Relaxed structures: P-4m2 AlInAs2(112) [zincblende (110)] on R-3m B6As(10-11)

1 cell of AlInAs2(112) on 2 of B6As(10-11), with [1-10] along [1-210]; the film is strained by +4.7% and +4.4% in the plane and −2.7% along its normal. The learned potential PET-MAD placed the film on the substrate, for up to three pairs of terminations. DFT then relaxed up to 6 Å on each side of the interface, with the rest of the substrate held and the rest of the film rigid, and the same atoms of each slab alone.

The interface (11 Al, 38 As, 96 B and 11 In atoms), relaxed in r2SCAN+rVV10:
156
Lattice="-3.5378 5.0061 0 -7.0838 -5.0061 0 0 0 56" pbc="T T F"
As -6.36 -0.746 7.533
As -4.587 4.26 7.533
B -7.251 2.381 8.397
B -1.94 2.381 8.397
B -8.611 1.417 8.48
B -3.3 1.417 8.48
B -5.266 -1.924 8.811
B -7.105 0.684 8.812
B -1.794 0.684 8.812
B -3.493 3.082 8.811
B -7.905 -3.062 9.681
B -9.067 -1.422 9.68
B -3.756 -1.422 9.68
B -6.132 1.944 9.681
B -6.189 -3.205 9.764
B -8.625 0.242 9.766
B -3.314 0.242 9.766
B -4.416 1.801 9.764
B -5.207 -1.964 10.579
B -7.126 0.757 10.579
B -1.815 0.757 10.579
B -3.434 3.042 10.579
B -3.649 -2.576 11.04
B -1.876 2.43 11.04
B -5.094 -3.599 11.264
B -3.321 1.407 11.264
As -6.187 -0.618 11.666
As -0.876 -0.618 11.666
As -7.966 -1.876 12.624
As -2.655 -1.876 12.624
B -5.508 -3.893 12.984
B -3.735 1.113 12.984
B -6.973 -4.928 13.238
B -5.2 0.078 13.238
B -7.01 -3.26 13.696
B -8.951 -0.513 13.696
B -3.641 -0.513 13.696
B -5.237 1.746 13.696
B -5.508 -2.73 14.486
B -7.95 0.725 14.486
B -2.639 0.725 14.486
B -3.735 2.276 14.486
B -5.105 -1.017 14.634
B -6.201 0.533 14.634
B -0.89 0.533 14.634
B -3.332 3.989 14.634
B -6.973 -3.234 15.424
B -8.914 -0.487 15.424
B -3.604 -0.487 15.424
B -5.2 1.772 15.424
B -5.414 -3.826 15.882
B -3.641 1.18 15.882
B -6.878 -4.861 16.136
B -5.105 0.145 16.136
As -7.958 -1.871 16.496
As -2.648 -1.871 16.496
As -4.428 -3.129 17.471
As -2.655 1.877 17.471
B -5.508 -0.14 17.831
B -0.198 -0.14 17.831
B -6.973 -1.175 18.084
B -1.662 -1.175 18.084
B -5.414 -1.766 18.542
B -7.01 0.493 18.542
B -1.699 0.493 18.542
B -3.641 3.24 18.542
B -7.281 -3.983 19.333
B -9.723 -0.528 19.333
B -4.412 -0.528 19.333
B -5.508 1.023 19.333
B -6.878 -2.27 19.481
B -7.974 -0.719 19.481
B -2.663 -0.719 19.481
B -5.105 2.736 19.481
B -5.377 -1.74 20.271
B -6.973 0.519 20.271
B -1.662 0.519 20.271
B -3.604 3.266 20.271
B -5.414 -0.073 20.729
B -0.103 -0.073 20.729
B -6.878 -1.108 20.983
B -1.567 -1.108 20.983
As -4.42 -3.117 21.299
As -2.641 1.882 21.375
As -6.222 -4.393 22.324
As -4.402 0.64 22.31
B -7.365 -1.468 22.617
B -3.351 -2.348 22.777
B -1.919 -1.348 22.75
B -8.806 -2.482 23.051
B -7.22 -3.068 23.445
B -8.827 -0.783 23.392
B -3.445 -0.719 23.422
B -5.379 2.007 23.376
B -7.268 -0.241 23.923
B -4.483 -1.975 24.036
B -6.194 -1.771 23.966
B -6.903 1.439 23.997
B -4.475 3.172 24.433
B -2.038 -0.271 24.487
B -2.639 3.102 24.521
B -1.514 1.496 24.568
B -8.566 -0.535 25.105
B -5.609 1.808 25.11
B -6.958 -2.857 25.202
B -3.663 -0.91 25.194
B -6.932 -1.119 25.414
B -7.255 2.355 25.453
B -5.699 3.419 25.808
B -8.449 -2.133 25.884
As -5.29 0.023 26.111
As -8.908 1.201 26.181
As -9.103 -1.968 27.909
In -4.769 3.234 27.873
Al -8.239 0.359 28.366
As -5.653 0.628 28.417
In -8.247 -3.336 30.013
As -5.561 -3.17 30.117
Al -4.616 -0.813 30.139
As -2.1 -0.813 30.174
As -5.523 0.552 32.04
Al -4.676 2.966 32.113
In -8.215 0.406 32.153
As -2.135 2.923 32.152
Al -8.258 -3.297 34.138
In -4.689 -0.83 34.138
As -1.994 -0.713 34.061
As -5.703 -3.332 34.214
As -9.088 -1.974 36.084
Al -8.269 0.449 36.16
As -5.714 0.413 36.236
In -4.7 2.915 36.16
As -5.562 -3.234 38.106
Al -4.743 -0.812 38.182
In -1.174 1.654 38.182
As -2.187 -0.848 38.258
As -5.573 0.511 40.128
In -8.268 0.393 40.205
Al -4.754 2.933 40.205
As -2.199 2.898 40.281
In -4.742 -0.867 42.227
As -2.046 -0.75 42.151
Al -1.227 1.672 42.227
As -5.756 -3.369 42.303
As -9.115 -2.032 44.19
Al -8.32 0.404 44.229
In -4.732 2.867 44.226
As -5.755 0.362 44.336
As -5.624 -3.26 46.191
Al -4.787 -0.855 46.321
As -2.25 -0.867 46.346
In -1.238 1.625 46.363
In -8.045 0.034 47.828
Al -4.577 2.544 47.755
As -5.459 0.317 48.386
As -2.246 2.814 48.519

The strained slab of P-4m2 AlInAs2(112) [zincblende (110)] alone (11 Al, 22 As and 11 In atoms), relaxed in r2SCAN+rVV10:
44
Lattice="-3.5378 5.0061 0 -7.0838 -5.0061 0 0 0 34.56" pbc="T T F"
As -9.009 -1.972 6.94
As -5.581 0.216 7.057
In -4.451 2.557 7.618
Al -7.961 0.124 7.728
In -8.232 -3.328 9.087
As -5.538 -3.199 9.112
Al -4.707 -0.793 9.139
As -2.16 -0.82 9.259
As -5.527 0.521 11.131
In -8.232 0.388 11.23
Al -4.708 2.95 11.226
As -2.146 2.883 11.264
Al -8.271 -3.317 13.235
In -4.702 -0.851 13.235
As -2.007 -0.733 13.159
As -5.716 -3.353 13.311
As -9.102 -1.994 15.181
Al -8.283 0.428 15.258
As -5.727 0.393 15.334
In -4.714 2.895 15.257
As -5.575 -3.255 17.203
Al -4.756 -0.833 17.28
In -1.187 1.634 17.28
As -2.201 -0.868 17.356
As -5.586 0.491 19.226
In -8.282 0.373 19.302
Al -4.767 2.913 19.302
As -2.212 2.877 19.378
As -2.059 -0.77 21.248
In -4.755 -0.888 21.324
Al -1.24 1.652 21.325
As -5.769 -3.39 21.401
As -9.128 -2.052 23.287
Al -8.333 0.384 23.327
In -4.745 2.847 23.324
As -5.768 0.342 23.433
As -5.638 -3.281 25.288
Al -4.801 -0.875 25.418
As -2.263 -0.888 25.444
In -1.252 1.604 25.461
In -8.058 0.013 26.925
Al -4.591 2.523 26.852
As -5.473 0.297 27.483
As -2.259 2.794 27.617
